Relaxed structures from a DFT study of these cases:
- Al vacancy in Al2Ti (Cmmm)
- Ti vacancy in Al2Ti (Cmmm)
- interstitial Al in Al2Ti (Cmmm)
- interstitial Ti in Al2Ti (Cmmm)
- Al on Ti's site in Al2Ti (Cmmm)
- Ti on Al's site in Al2Ti (Cmmm)

They can include metastable forms and reference structures, such as a clean host or a free molecule. Learned potentials proposed many of the starting structures, and made any amorphous part.

A periodic cell (Al144Ti73), relaxed in r2SCAN:
217
Lattice="-11.747 0 11.9692 11.747 0 11.9692 -11.747 12.0779 0" pbc="T T T"
Al -0.478 0 1.995
Ti 1.958 0 1.995
Al -2.003 2.151 1.995
Al -3.931 3.968 1.995
Al -5.864 6.026 1.995
Al -7.787 8.043 1.995
Al -9.789 9.621 1.995
Ti 0.068 1.832 3.912
Ti -11.679 10.246 3.912
Ti -7.9 10.246 3.912
Ti -3.945 1.9 3.999
Ti -5.869 4.143 3.992
Ti -1.969 4.166 3.996
Al -7.822 6.012 3.996
Al -3.916 6.039 3.997
Ti -9.789 7.852 4.023
Ti -5.863 7.912 3.996
Al -2.016 0 4.069
Al 1.958 0 4.439
Al -3.928 0 5.995
Al -0.068 0 6.034
Al 3.984 0 6.034
Al -5.874 2.086 5.986
Al -1.95 2.092 5.973
Al 1.958 2.134 6.021
Al -7.83 3.952 5.988
Al -3.917 3.958 5.987
Al -0.006 3.958 5.979
Al -9.789 6.019 5.993
Al -5.871 6.034 5.987
Al -1.961 6.044 5.987
Al -11.753 8.12 5.979
Al -7.825 8.12 5.979
Al -3.915 8.12 5.987
Al -9.789 9.944 6.021
Al -13.697 9.985 5.973
Al -5.882 9.985 5.973
Al -5.864 0 7.973
Al -1.968 0 7.986
Al 1.958 0 7.967
Al 5.884 0 7.986
Ti -7.819 1.898 7.951
Ti -3.916 1.891 7.979
Ti -0.012 1.898 8.008
Ti 3.928 1.898 8.008
Ti -5.873 4.148 7.987
Ti -1.959 4.148 7.972
Ti -9.789 4.151 7.987
Ti 1.958 4.151 7.972
Al -11.751 6.039 7.979
Al -7.827 6.039 7.979
Al -3.916 6.039 7.979
Al -0.004 6.039 7.979
Ti -13.706 7.93 7.972
Ti -9.789 7.927 7.972
Ti -5.873 7.93 7.972
Ti -1.959 7.93 7.987
Ti -15.663 10.186 7.979
Ti -11.759 10.18 8.008
Ti -7.819 10.18 8.008
Ti -3.916 10.186 7.979
Al -7.763 0 9.925
Al -9.789 2.134 9.938
Al -3.904 0 9.964
Al 0.003 0 9.977
Al 3.913 0 9.977
Al 7.819 0 9.964
Al -5.882 2.092 9.986
Al -1.958 2.086 9.973
Al 1.958 2.082 9.974
Al 5.873 2.086 9.973
Al -11.753 3.958 9.98
Al -7.825 3.958 9.98
Al -3.915 3.958 9.972
Al -0.002 3.952 9.971
Al 3.918 3.952 9.971
Al -13.708 6.044 9.972
Al -5.871 6.044 9.972
Al -1.961 6.034 9.972
Al 1.958 6.019 9.966
Al -9.789 6.059 9.966
Al -15.662 8.12 9.972
Al -11.749 8.126 9.971
Al -7.83 8.126 9.971
Al -3.917 8.12 9.972
Al -0.006 8.12 9.98
Al -17.629 9.985 9.986
Al -13.705 9.992 9.973
Al -9.789 9.996 9.974
Al -5.874 9.992 9.973
Al -1.95 9.985 9.986
Al -9.789 0 11.52
Al -5.815 0 11.89
Al 9.731 0 11.89
Ti -9.789 4.226 11.936
Ti 1.958 7.852 11.936
Al -1.95 0 11.974
Al 1.958 0 11.971
Al 5.865 0 11.974
Ti -11.679 1.832 12.047
Ti -7.9 1.832 12.047
Ti -3.887 1.9 11.96
Ti 0.002 1.889 11.963
Ti 3.914 1.889 11.963
Ti 7.802 1.9 11.96
Ti -1.963 4.143 11.967
Ti 1.958 4.132 11.968
Ti 5.878 4.143 11.967
Ti -13.716 4.166 11.963
Ti -5.863 4.166 11.963
Al -15.663 6.039 11.962
Al -3.916 6.039 11.962
Al -0.01 6.012 11.963
Al 3.925 6.012 11.963
Al -11.757 6.066 11.963
Al -7.822 6.066 11.963
Ti -17.61 7.912 11.963
Ti -13.71 7.935 11.967
Ti -9.789 7.946 11.968
Ti -5.869 7.935 11.967
Ti -1.969 7.912 11.963
Ti -19.647 10.246 12.047
Ti -15.634 10.178 11.96
Ti -11.745 10.189 11.963
Ti -7.833 10.189 11.963
Ti -3.945 10.178 11.96
Ti 0.068 10.246 12.047
Al -7.353 0 13.964
Al -3.928 0 13.964
Al 0.006 0 13.964
Al 3.909 0 13.964
Al 7.844 0 13.964
Al -1.95 2.077 13.964
Al 1.958 2.076 13.964
Al 5.866 2.077 13.964
Al -5.828 2.151 13.964
Al -9.789 2.457 13.964
Al -0.001 3.943 13.964
Al 3.917 3.943 13.964
Al -11.792 4.035 13.964
Al -7.787 4.035 13.964
Al -3.901 3.968 13.964
Al -1.967 6.026 13.964
Al 1.958 6.004 13.964
Al -13.714 6.051 13.964
Al -9.789 6.074 13.964
Al -5.864 6.051 13.964
Al -0.045 8.043 13.964
Al -15.648 8.109 13.964
Al -11.748 8.135 13.964
Al -7.83 8.135 13.964
Al -3.931 8.109 13.964
Al -17.575 9.927 13.964
Al -2.003 9.927 13.964
Al -13.697 10.001 13.964
Al -9.789 10.002 13.964
Al -5.881 10.001 13.964
Ti -7.9 1.832 15.882
Al -5.815 0 16.038
Al -1.95 0 15.954
Al 1.958 0 15.958
Al 5.865 0 15.954
Ti -3.887 1.9 15.969
Ti 0.002 1.889 15.966
Ti 3.914 1.889 15.966
Ti -1.963 4.143 15.961
Ti 1.958 4.132 15.961
Ti -9.789 4.226 15.993
Ti -5.863 4.166 15.965
Al -3.916 6.039 15.966
Al -0.01 6.012 15.965
Al -11.757 6.066 15.965
Al -7.822 6.066 15.965
Ti -13.71 7.935 15.961
Ti -9.789 7.946 15.961
Ti -5.869 7.935 15.961
Ti -1.969 7.912 15.965
Ti -15.634 10.178 15.969
Ti -11.745 10.189 15.966
Ti -7.833 10.189 15.966
Ti -3.945 10.178 15.969
Al -5.882 2.092 17.942
Al -7.825 3.958 17.948
Al -3.904 0 17.964
Al 0.003 0 17.951
Al 3.913 0 17.951
Al -1.958 2.086 17.955
Al 1.958 2.082 17.954
Al -3.915 3.958 17.956
Al -0.002 3.952 17.958
Al -5.871 6.044 17.957
Al -1.961 6.034 17.957
Al -9.789 6.059 17.962
Al -11.749 8.126 17.958
Al -7.83 8.126 17.958
Al -3.917 8.12 17.956
Al -13.705 9.992 17.955
Al -9.789 9.996 17.954
Al -5.874 9.992 17.955
Al -1.968 0 19.942
Ti -3.916 1.891 19.949
Ti -0.012 1.898 19.92
Ti -5.873 4.148 19.942
Al -7.827 6.039 19.949
Al -3.916 6.039 19.949
Ti -11.759 10.18 19.92
Ti -7.819 10.18 19.92
Al 1.958 0 19.961
Ti -1.959 4.148 19.956
Ti -9.789 7.927 19.956
Ti -5.873 7.93 19.956
Al -0.068 0 21.894
Al -3.917 3.958 21.941
Al -5.871 6.034 21.941
Al -7.825 8.12 21.95
Al -9.789 9.944 21.907
Al -1.95 2.092 21.955

A periodic cell (Al145Ti72), relaxed in r2SCAN:
217
Lattice="-11.747 0 11.9692 11.747 0 11.9692 -11.747 12.0779 0" pbc="T T T"
Al -1.967 2.082 1.995
Al -3.919 3.946 1.995
Al -5.872 6.019 1.995
Al -7.834 8.075 1.995
Al -9.877 9.745 1.995
Al -11.77 12.074 1.995
Ti -7.835 10.283 3.87
Ti -3.922 1.886 3.991
Ti -0.029 1.901 4.005
Ti -5.875 4.14 3.99
Ti -1.963 4.148 3.999
Al -7.835 6.019 3.993
Al -3.913 6.022 3.998
Ti -9.801 7.889 4.004
Ti -5.869 7.889 4.004
Ti -11.776 10.17 4.005
Al -13.72 12.075 3.985
Al -9.887 12.074 4.289
Al -5.874 2.08 5.984
Al -1.969 2.09 5.99
Al 1.964 2.108 5.991
Al -7.835 3.948 5.985
Al -3.923 3.953 5.99
Al -0.008 3.959 5.988
Al -9.791 6.026 5.988
Al -5.878 6.026 5.988
Al -1.961 6.036 5.99
Al -11.755 8.113 5.988
Al -7.835 8.125 5.966
Al -3.914 8.113 5.988
Al -13.716 9.981 5.99
Al -9.783 9.964 5.991
Al -5.886 9.964 5.991
Al -15.667 12.075 5.984
Al -11.823 12.074 6.026
Al -7.834 12.074 6.021
Ti -7.834 1.891 7.955
Ti -3.915 1.891 7.973
Ti -0.007 1.891 7.986
Ti 3.913 1.891 8.004
Ti -9.787 4.145 7.988
Ti -5.882 4.145 7.988
Ti 1.96 4.145 7.971
Ti -1.961 4.151 7.979
Al -11.747 6.036 7.98
Al -7.834 6.036 7.979
Al -3.922 6.036 7.979
Al 0 6.036 7.979
Ti -13.708 7.92 7.98
Ti -9.787 7.926 7.971
Ti -5.883 7.926 7.971
Ti -1.961 7.92 7.979
Ti -15.662 10.18 7.973
Ti -11.754 10.18 7.986
Ti -7.834 10.181 8.004
Ti -3.915 10.18 7.986
Al -17.618 12.075 7.984
Al -13.708 12.075 7.98
Al -9.798 12.075 7.975
Al -5.871 12.075 7.975
Al -19.581 12.074 9.938
Al -15.593 12.075 9.933
Al -9.783 2.108 9.968
Al -5.886 2.107 9.968
Al -1.953 2.09 9.969
Al 1.952 2.08 9.975
Al 5.873 2.08 9.975
Al -7.835 3.946 9.993
Al 3.912 3.948 9.974
Al -11.755 3.959 9.971
Al -3.914 3.958 9.971
Al 0.001 3.953 9.969
Al -13.708 6.036 9.969
Al -9.791 6.045 9.971
Al -5.878 6.045 9.971
Al -1.961 6.036 9.969
Al 1.956 6.026 9.971
Al -15.661 8.113 9.971
Al -11.746 8.119 9.969
Al -7.834 8.123 9.974
Al -3.923 8.119 9.969
Al -0.008 8.113 9.971
Al -17.633 9.964 9.968
Al -13.7 9.981 9.969
Al -9.795 9.991 9.975
Al -5.874 9.991 9.975
Al -1.969 9.981 9.969
Al -11.749 12.075 9.975
Al -7.835 12.075 9.977
Al -3.92 12.075 9.975
Al -21.634 12.074 11.67
Al -17.529 12.075 11.672
Ti -11.776 1.901 11.954
Ti -3.893 1.901 11.954
Ti 0 1.886 11.968
Ti 3.913 1.884 11.964
Ti 7.825 1.886 11.968
Ti -13.71 4.148 11.96
Ti -1.959 4.148 11.96
Ti 1.953 4.139 11.969
Ti 5.872 4.14 11.969
Ti -9.8 4.182 11.955
Ti -5.869 4.181 11.955
Al -15.66 6.022 11.961
Al -11.756 6.05 11.961
Al -3.913 6.049 11.961
Al -0.009 6.021 11.961
Al 3.912 6.019 11.966
Al -7.834 6.052 11.966
Ti -17.616 7.889 11.955
Ti -13.706 7.923 11.96
Ti -9.794 7.932 11.969
Ti -5.875 7.932 11.969
Ti -1.964 7.923 11.96
Ti 1.946 7.889 11.955
Ti -15.64 10.17 11.954
Ti -11.747 10.185 11.968
Ti -7.834 10.187 11.964
Ti -3.922 10.185 11.968
Ti -0.029 10.17 11.954
Al -13.696 12.075 11.974
Al -9.791 12.075 11.97
Al -5.878 12.075 11.97
Al -1.973 12.075 11.974
Ti -7.835 1.788 12.089
Ti -19.582 10.283 12.089
Al -1.955 2.082 13.964
Al 1.956 2.077 13.964
Al 5.869 2.077 13.964
Al -9.877 2.326 13.964
Al -5.792 2.324 13.964
Al -0.003 3.946 13.964
Al 3.912 3.943 13.964
Al -11.802 4.01 13.964
Al -7.834 3.996 13.964
Al -3.867 4.01 13.964
Al -13.708 6.036 13.964
Al -1.961 6.035 13.964
Al 1.95 6.019 13.964
Al -9.797 6.053 13.964
Al -5.872 6.052 13.964
Al -15.614 8.061 13.964
Al -11.75 8.125 13.964
Al -7.834 8.128 13.964
Al -3.919 8.125 13.964
Al -0.055 8.061 13.964
Al -17.54 9.746 13.964
Al -13.702 9.989 13.964
Al -9.791 9.995 13.964
Al -5.878 9.995 13.964
Al -1.967 9.989 13.964
Al -20.757 12.074 13.964
Al -18.412 12.074 13.964
Al -15.649 12.075 13.964
Al -11.744 12.075 13.964
Al -7.835 12.075 13.964
Al -3.925 12.075 13.964
Ti -7.835 1.788 15.839
Ti -3.893 1.901 15.974
Ti 0 1.886 15.96
Ti 3.913 1.884 15.964
Ti -1.959 4.148 15.968
Ti 1.953 4.139 15.959
Ti -9.8 4.182 15.973
Ti -5.869 4.181 15.973
Al -11.756 6.05 15.968
Al -3.913 6.049 15.968
Al -0.009 6.021 15.968
Al -7.834 6.052 15.962
Ti -13.706 7.923 15.968
Ti -9.794 7.932 15.959
Ti -5.875 7.932 15.959
Ti -1.964 7.923 15.968
Ti -15.64 10.17 15.974
Ti -11.747 10.185 15.96
Ti -7.834 10.187 15.964
Ti -3.922 10.185 15.96
Al -13.696 12.075 15.954
Al -9.791 12.075 15.958
Al -5.878 12.075 15.958
Al -17.529 12.075 16.256
Al -7.835 3.946 17.935
Al -5.886 2.107 17.96
Al -1.953 2.09 17.959
Al 1.952 2.08 17.953
Al -3.914 3.958 17.957
Al 0.001 3.953 17.959
Al -9.791 6.045 17.957
Al -5.878 6.045 17.957
Al -1.961 6.036 17.959
Al -11.746 8.119 17.959
Al -7.834 8.123 17.955
Al -3.923 8.119 17.959
Al -13.7 9.981 17.959
Al -9.795 9.991 17.953
Al -5.874 9.991 17.953
Al -15.593 12.075 17.995
Al -11.749 12.075 17.953
Al -7.835 12.075 17.951
Ti -0.007 1.891 19.943
Ti -5.882 4.145 19.941
Ti -1.961 4.151 19.949
Al -7.834 6.036 19.949
Al -3.922 6.036 19.949
Ti -11.754 10.18 19.943
Ti -7.834 10.181 19.924
Al -13.708 12.075 19.949
Ti -3.915 1.891 19.955
Ti -9.787 7.926 19.957
Ti -5.883 7.926 19.957
Al -9.798 12.075 19.953
Al -1.969 2.09 21.939
Al -3.923 3.953 21.938
Al -5.878 6.026 21.94
Al -9.783 9.964 21.937
Al -11.823 12.074 21.902
Al -7.835 8.125 21.962

A periodic cell (Al145Ti72), relaxed in r2SCAN:
217
Lattice="-11.747 0 11.9692 11.747 0 11.9692 -11.747 12.0779 0" pbc="T T T"
Al -1.17 0 1.995
Al 1.175 0 1.995
Al -2.041 2.328 1.995
Al -3.966 4.013 1.995
Al -5.872 6.039 1.995
Al -7.778 8.064 1.995
Al -9.703 9.749 1.995
Ti 0.002 1.791 3.87
Ti -11.745 10.287 3.87
Ti -3.941 1.904 4.005
Ti -5.875 4.151 3.999
Ti -1.964 4.185 4.004
Al -7.824 6.025 3.998
Al -3.92 6.053 3.998
Ti -9.78 7.892 4.004
Ti -5.87 7.926 3.999
Ti -7.803 10.174 4.005
Al -2.051 0 4.287
Al 2.054 0 4.288
Al -3.987 0 6.026
Al 0.001 0 6.021
Al 3.99 0 6.026
Al -5.88 2.093 5.99
Al -1.947 2.111 5.991
Al 1.95 2.111 5.991
Al -7.834 3.956 5.99
Al -3.919 3.962 5.988
Al 0.002 3.95 5.966
Al -9.789 6.03 5.988
Al -5.872 6.039 5.99
Al -1.955 6.048 5.988
Al -11.746 8.128 5.966
Al -7.825 8.116 5.988
Al -3.91 8.122 5.99
Al -13.694 9.967 5.991
Al -9.797 9.967 5.991
Al -5.864 9.985 5.99
Al -5.872 0 7.979
Al -1.962 0 7.975
Al 1.965 0 7.975
Al 5.875 0 7.98
Ti -7.826 1.895 7.973
Ti -3.918 1.895 7.985
Ti 0.001 1.894 8.004
Ti 3.921 1.895 7.986
Ti -9.793 4.148 7.988
Ti -1.951 4.148 7.971
Ti 1.954 4.148 7.971
Ti -5.872 4.154 7.979
Al -11.746 6.039 7.979
Al -7.833 6.039 7.979
Al -3.911 6.039 7.979
Al 0.001 6.039 7.979
Ti -13.698 7.93 7.971
Ti -9.793 7.929 7.971
Ti -5.872 7.924 7.98
Ti -1.951 7.93 7.988
Ti -15.665 10.183 7.985
Ti -11.746 10.184 8.004
Ti -7.826 10.183 7.986
Ti -3.918 10.183 7.974
Al -7.757 0 9.933
Al 7.76 0 9.933
Al -3.913 0 9.975
Al 0.001 0 9.977
Al 3.916 0 9.975
Al -9.797 2.111 9.968
Al -5.864 2.093 9.969
Al -1.959 2.083 9.975
Al 1.961 2.083 9.975
Al 5.867 2.093 9.969
Al -11.746 3.95 9.993
Al -7.825 3.962 9.971
Al -3.91 3.956 9.969
Al 0.001 3.952 9.973
Al 3.913 3.956 9.969
Al -13.702 6.048 9.971
Al -9.789 6.048 9.971
Al -5.872 6.039 9.969
Al -1.955 6.03 9.971
Al 1.958 6.03 9.971
Al -15.657 8.122 9.969
Al -11.746 8.126 9.973
Al -7.834 8.122 9.969
Al -3.919 8.116 9.971
Al 0.002 8.128 9.993
Al -17.611 9.985 9.969
Al -13.706 9.995 9.975
Al -9.786 9.995 9.975
Al -5.88 9.985 9.969
Al -1.947 9.967 9.968
Al -9.693 0 11.671
Al 9.696 0 11.672
Al -5.859 0 11.974
Al -1.955 0 11.97
Al 1.958 0 11.97
Al 5.862 0 11.974
Ti -7.803 1.904 11.954
Ti -3.911 1.89 11.968
Ti 0.001 1.888 11.964
Ti 3.913 1.889 11.968
Ti 7.806 1.904 11.954
Ti -1.958 4.143 11.969
Ti 1.961 4.143 11.969
Ti -13.711 4.185 11.955
Ti -9.78 4.186 11.955
Ti -5.87 4.152 11.96
Ti 5.872 4.151 11.96
Al -3.92 6.025 11.961
Al 0.001 6.023 11.967
Al 3.923 6.025 11.961
Al -15.667 6.053 11.961
Al -11.746 6.055 11.967
Al -7.824 6.053 11.961
Ti -17.617 7.926 11.96
Ti -13.705 7.935 11.969
Ti -9.786 7.935 11.969
Ti -5.875 7.927 11.96
Ti -1.964 7.893 11.955
Ti 1.967 7.892 11.955
Ti -19.55 10.174 11.954
Ti -15.658 10.188 11.968
Ti -11.746 10.19 11.964
Ti -7.834 10.189 11.968
Ti -3.941 10.174 11.954
Ti -11.745 1.791 12.089
Ti 0.002 10.287 12.089
Al -7.811 0 13.964
Al -3.908 0 13.964
Al 0.001 0 13.964
Al 3.911 0 13.964
Al 7.814 0 13.964
Al -5.866 2.086 13.964
Al -1.955 2.08 13.964
Al 1.957 2.08 13.964
Al 5.869 2.085 13.964
Al -9.703 2.329 13.964
Al -3.914 3.95 13.964
Al 0.001 3.946 13.964
Al 3.917 3.95 13.964
Al -11.746 3.999 13.964
Al -7.778 4.014 13.964
Al -5.872 6.039 13.964
Al -1.961 6.022 13.964
Al 1.964 6.022 13.964
Al -13.708 6.056 13.964
Al -9.783 6.056 13.964
Al -15.661 8.128 13.964
Al -11.746 8.132 13.964
Al -7.83 8.128 13.964
Al -3.966 8.064 13.964
Al 0.001 8.078 13.964
Al -2.041 9.75 13.964
Al -17.613 9.992 13.964
Al -13.702 9.998 13.964
Al -9.79 9.998 13.964
Al -5.878 9.992 13.964
Al -5.859 0 15.954
Al -1.955 0 15.958
Al 1.958 0 15.958
Al 5.862 0 15.954
Ti -7.803 1.904 15.974
Ti -3.911 1.89 15.961
Ti 0.001 1.888 15.965
Ti 3.913 1.889 15.96
Ti -1.958 4.143 15.959
Ti 1.961 4.143 15.959
Ti -9.78 4.186 15.973
Ti -5.87 4.152 15.968
Al -3.92 6.025 15.968
Al 0.001 6.023 15.962
Al -11.746 6.055 15.962
Al -7.824 6.053 15.968
Ti -13.705 7.935 15.959
Ti -9.786 7.935 15.959
Ti -5.875 7.927 15.968
Ti -1.964 7.893 15.973
Ti -15.658 10.188 15.961
Ti -11.746 10.19 15.965
Ti -7.834 10.189 15.96
Ti -3.941 10.174 15.974
Al -3.913 0 17.953
Al 0.001 0 17.951
Al 3.916 0 17.953
Al -5.864 2.093 17.959
Al -1.959 2.083 17.953
Al 1.961 2.083 17.953
Al -7.825 3.962 17.957
Al -3.91 3.956 17.959
Al 0.001 3.952 17.955
Al -9.789 6.048 17.957
Al -5.872 6.039 17.959
Al -1.955 6.03 17.957
Al -11.746 8.126 17.955
Al -7.834 8.122 17.959
Al -3.919 8.116 17.957
Al -13.706 9.995 17.953
Al -9.786 9.995 17.953
Al -5.88 9.985 17.959
Ti -3.918 1.895 19.943
Ti 0.001 1.894 19.924
Ti -5.872 4.154 19.949
Al -7.833 6.039 19.949
Al -3.911 6.039 19.949
Ti -5.872 7.924 19.949
Ti -11.746 10.184 19.924
Ti -7.826 10.183 19.943
Al -1.962 0 19.954
Al 1.965 0 19.954
Ti -1.951 4.148 19.957
Ti -9.793 7.929 19.957
Al 0.001 0 21.907
Al -1.947 2.111 21.937
Al -3.919 3.962 21.941
Al -5.872 6.039 21.938
Al -7.825 8.116 21.94
Al -9.797 9.967 21.937

A periodic cell (Al144Ti71), relaxed in r2SCAN:
215
Lattice="-11.747 0 11.9692 11.747 0 11.9692 -11.747 12.0779 0" pbc="T T T"
Al -1.961 2.082 1.992
Al -3.92 3.957 1.994
Al -5.882 6.051 1.989
Al -7.84 8.112 1.984
Al -9.789 9.983 1.977
Al -11.755 12.074 1.987
Ti -3.917 1.891 3.99
Ti -0.001 1.888 3.985
Ti -1.958 4.145 3.985
Ti -5.886 4.158 3.98
Al -7.838 6.046 3.981
Al -3.914 6.035 3.989
Ti -9.789 7.931 4.005
Ti -5.862 7.928 4
Ti -11.743 10.173 3.967
Ti -7.835 10.173 3.967
Al -13.705 12.073 3.985
Al -9.789 12.069 3.973
Al -3.916 0 5.985
Al -5.874 2.084 5.986
Al -1.957 2.084 5.983
Al 1.958 2.079 5.977
Al -7.83 3.954 5.987
Al -3.916 3.955 5.985
Al -0.001 3.954 5.983
Al -9.789 6.035 5.986
Al -5.875 6.034 5.985
Al -1.956 6.034 5.985
Al -11.75 8.123 5.985
Al -7.828 8.123 5.985
Al -3.916 8.121 5.985
Al -13.703 9.995 5.983
Al -9.789 9.993 5.982
Al -5.875 9.995 5.983
Al -11.745 12.073 5.977
Al -7.834 12.073 5.977
Al -1.955 0.002 7.978
Al 1.958 0 7.974
Al 5.871 0.002 7.978
Ti -7.83 1.888 7.984
Ti -3.914 1.891 7.979
Ti 0.004 1.89 7.974
Ti 3.912 1.89 7.974
Ti -9.789 4.147 7.98
Ti -5.874 4.145 7.984
Ti 1.958 4.141 7.97
Ti -1.945 4.158 7.989
Al -11.747 6.037 7.98
Al -7.831 6.037 7.98
Al -3.917 6.035 7.98
Al 0.006 6.046 7.988
Ti -13.704 7.928 7.977
Ti -9.789 7.928 7.973
Ti -5.874 7.928 7.977
Ti -1.969 7.928 7.97
Ti -15.66 10.189 7.978
Ti -11.746 10.19 7.979
Ti -7.832 10.19 7.979
Ti -3.919 10.189 7.978
Al -17.62 12.073 7.984
Al -3.911 0.002 9.973
Al 0.003 0.006 9.974
Al 3.913 0.006 9.974
Al 7.827 0.002 9.973
Al -9.789 2.079 9.976
Al -5.87 2.082 9.977
Al -1.95 2.09 9.972
Al 1.958 2.096 9.972
Al 5.866 2.09 9.972
Al -11.746 3.952 9.976
Al -7.832 3.952 9.976
Al -3.911 3.957 9.975
Al 0.011 3.974 9.979
Al 3.905 3.974 9.979
Al -13.704 6.038 9.974
Al -9.789 6.038 9.975
Al -5.875 6.038 9.974
Al -1.949 6.051 9.981
Al 1.958 6.089 9.996
Al -15.657 8.121 9.97
Al -11.746 8.123 9.974
Al -7.833 8.123 9.974
Al -3.921 8.121 9.97
Al 0.008 8.112 9.985
Al -17.614 9.985 9.978
Al -13.701 9.996 9.974
Al -9.789 9.995 9.974
Al -5.877 9.996 9.974
Al -1.965 9.985 9.978
Al -19.571 12.074 9.983
Al -5.857 0.005 11.969
Al -1.953 0.005 11.969
Al 1.958 0.009 11.969
Al 5.868 0.005 11.969
Al 9.773 0.005 11.969
Ti -11.744 1.88 11.969
Ti -7.835 1.88 11.969
Ti -3.908 1.895 11.969
Ti 0.002 1.904 11.969
Ti 3.914 1.904 11.969
Ti 7.824 1.895 11.969
Ti -13.707 4.148 11.969
Ti -9.789 4.146 11.969
Ti -5.871 4.148 11.969
Ti -1.954 4.154 11.969
Ti 1.958 4.18 11.969
Ti 5.869 4.154 11.969
Al -15.664 6.038 11.969
Al -11.746 6.038 11.969
Al -7.832 6.038 11.969
Al -3.914 6.038 11.969
Al 0.052 6.13 11.969
Al 3.863 6.13 11.969
Ti -17.601 7.934 11.969
Ti -13.705 7.928 11.969
Ti -9.789 7.929 11.969
Ti -5.874 7.928 11.969
Ti -1.978 7.934 11.969
Ti -19.556 10.182 11.969
Ti -15.656 10.191 11.969
Ti -11.744 10.192 11.969
Ti -7.834 10.192 11.969
Ti -3.923 10.191 11.969
Ti -0.023 10.182 11.969
Al -21.536 12.041 11.969
Al 1.958 6.089 13.942
Al -3.911 0.002 13.965
Al 0.003 0.006 13.964
Al 3.913 0.006 13.964
Al 7.827 0.002 13.965
Al -9.789 2.079 13.962
Al -5.87 2.082 13.962
Al -1.95 2.09 13.966
Al 1.958 2.096 13.967
Al 5.866 2.09 13.966
Al -11.746 3.952 13.962
Al -7.832 3.952 13.962
Al -3.911 3.957 13.963
Al 0.011 3.974 13.96
Al 3.905 3.974 13.96
Al -13.704 6.038 13.964
Al -9.789 6.038 13.964
Al -5.875 6.038 13.964
Al -1.949 6.051 13.958
Al -15.657 8.121 13.969
Al -11.746 8.123 13.965
Al -7.833 8.123 13.965
Al -3.921 8.121 13.969
Al 0.008 8.112 13.953
Al -17.614 9.985 13.961
Al -13.701 9.996 13.965
Al -9.789 9.995 13.964
Al -5.877 9.996 13.965
Al -1.965 9.985 13.961
Al -19.571 12.074 13.956
Ti -1.945 4.158 15.95
Al -1.955 0.002 15.961
Al 1.958 0 15.964
Al 5.871 0.002 15.961
Ti -7.83 1.888 15.954
Ti -3.914 1.891 15.959
Ti 0.004 1.89 15.964
Ti 3.912 1.89 15.964
Ti -9.789 4.147 15.959
Ti -5.874 4.145 15.955
Ti 1.958 4.141 15.969
Al -11.747 6.037 15.958
Al -7.831 6.037 15.958
Al -3.917 6.035 15.958
Al 0.006 6.046 15.951
Ti -13.704 7.928 15.961
Ti -9.789 7.928 15.965
Ti -5.874 7.928 15.961
Ti -1.969 7.928 15.969
Ti -15.66 10.189 15.96
Ti -11.746 10.19 15.959
Ti -7.832 10.19 15.959
Ti -3.919 10.189 15.96
Al -17.62 12.073 15.955
Al -3.916 0 17.954
Al -5.874 2.084 17.952
Al -1.957 2.084 17.955
Al 1.958 2.079 17.962
Al -7.83 3.954 17.952
Al -3.916 3.955 17.954
Al -0.001 3.954 17.956
Al -9.789 6.035 17.953
Al -5.875 6.034 17.954
Al -1.956 6.034 17.954
Al -11.75 8.123 17.954
Al -7.828 8.123 17.954
Al -3.916 8.121 17.954
Al -13.703 9.995 17.956
Al -9.789 9.993 17.957
Al -5.875 9.995 17.956
Al -11.745 12.073 17.962
Al -7.834 12.073 17.962
Ti -3.917 1.891 19.948
Al -3.914 6.035 19.949
Ti -9.789 7.931 19.933
Ti -5.862 7.928 19.939
Ti -0.001 1.888 19.954
Ti -1.958 4.145 19.953
Ti -5.886 4.158 19.958
Al -7.838 6.046 19.957
Ti -11.743 10.173 19.971
Ti -7.835 10.173 19.971
Al -13.705 12.073 19.953
Al -9.789 12.069 19.966
Al -1.961 2.082 21.946
Al -3.92 3.957 21.944
Al -5.882 6.051 21.95
Al -7.84 8.112 21.954
Al -9.789 9.983 21.961
Al -11.755 12.074 21.952
